Relaxed structures: Na2HgBr4

In Na2HgBr4, every Hg atom was replaced by Cu or Zn. Each began in the structure of Na2HgBr4, and the atoms and the lattice relaxed within its symmetry.

Na2HgBr4 (Cmmm), relaxed in PBEsol (Quantum ESPRESSO):
{"group": "Cmmm", "cell": {"a": 8.432, "b": 11.84, "c": 4.114}, "sites": [["Br", "4g", 0.2302, 0.5, 0], ["Br", "4j", 0, 0.2618, 0.5], ["Hg", "2c", 0, 0.5, 0.5], ["Na", "4e", 0.25, 0.25, 0]]}

Na2HgBr4 (Cmmm), relaxed in BEEF-vdW (VASP):
{"group": "Cmmm", "cell": {"a": 8.525, "b": 12.058, "c": 4.232}, "sites": [["Br", "4g", 0.2372, 0.5, 0], ["Br", "4j", 0, 0.2598, 0.5], ["Hg", "2c", 0, 0.5, 0.5], ["Na", "4e", 0.25, 0.25, 0]]}

Na2CuBr4 (Cmmm), spin-polarized, unstable to distortion according to a learned potential, relaxed in PBEsol (Quantum ESPRESSO):
{"group": "Cmmm", "cell": {"a": 8.559, "b": 11.411, "c": 3.922}, "sites": [["Br", "4g", 0.2082, 0.5, 0], ["Br", "4j", 0, 0.2814, 0.5], ["Cu", "2c", 0, 0.5, 0.5], ["Na", "4e", 0.25, 0.25, 0]]}

Na2CuBr4 (Cmmm), spin-polarized, unstable to distortion according to a learned potential, relaxed in BEEF-vdW (VASP):
{"group": "Cmmm", "cell": {"a": 8.547, "b": 11.524, "c": 4.128}, "sites": [["Br", "4g", 0.224, 0.5, 0], ["Br", "4j", 0, 0.2823, 0.5], ["Cu", "2c", 0, 0.5, 0.5], ["Na", "4e", 0.25, 0.25, 0]]}

Na2ZnBr4 (Cmmm), relaxed in PBEsol (Quantum ESPRESSO):
{"group": "Cmmm", "cell": {"a": 8.572, "b": 11.624, "c": 3.909}, "sites": [["Br", "4g", 0.2098, 0.5, 0], ["Br", "4j", 0, 0.2759, 0.5], ["Na", "4e", 0.25, 0.25, 0], ["Zn", "2c", 0, 0.5, 0.5]]}

Na2ZnBr4 (Cmmm), relaxed in BEEF-vdW (VASP):
{"group": "Cmmm", "cell": {"a": 8.576, "b": 11.786, "c": 4.055}, "sites": [["Br", "4g", 0.2172, 0.5, 0], ["Br", "4j", 0, 0.2738, 0.5], ["Na", "4e", 0.25, 0.25, 0], ["Zn", "2c", 0, 0.5, 0.5]]}
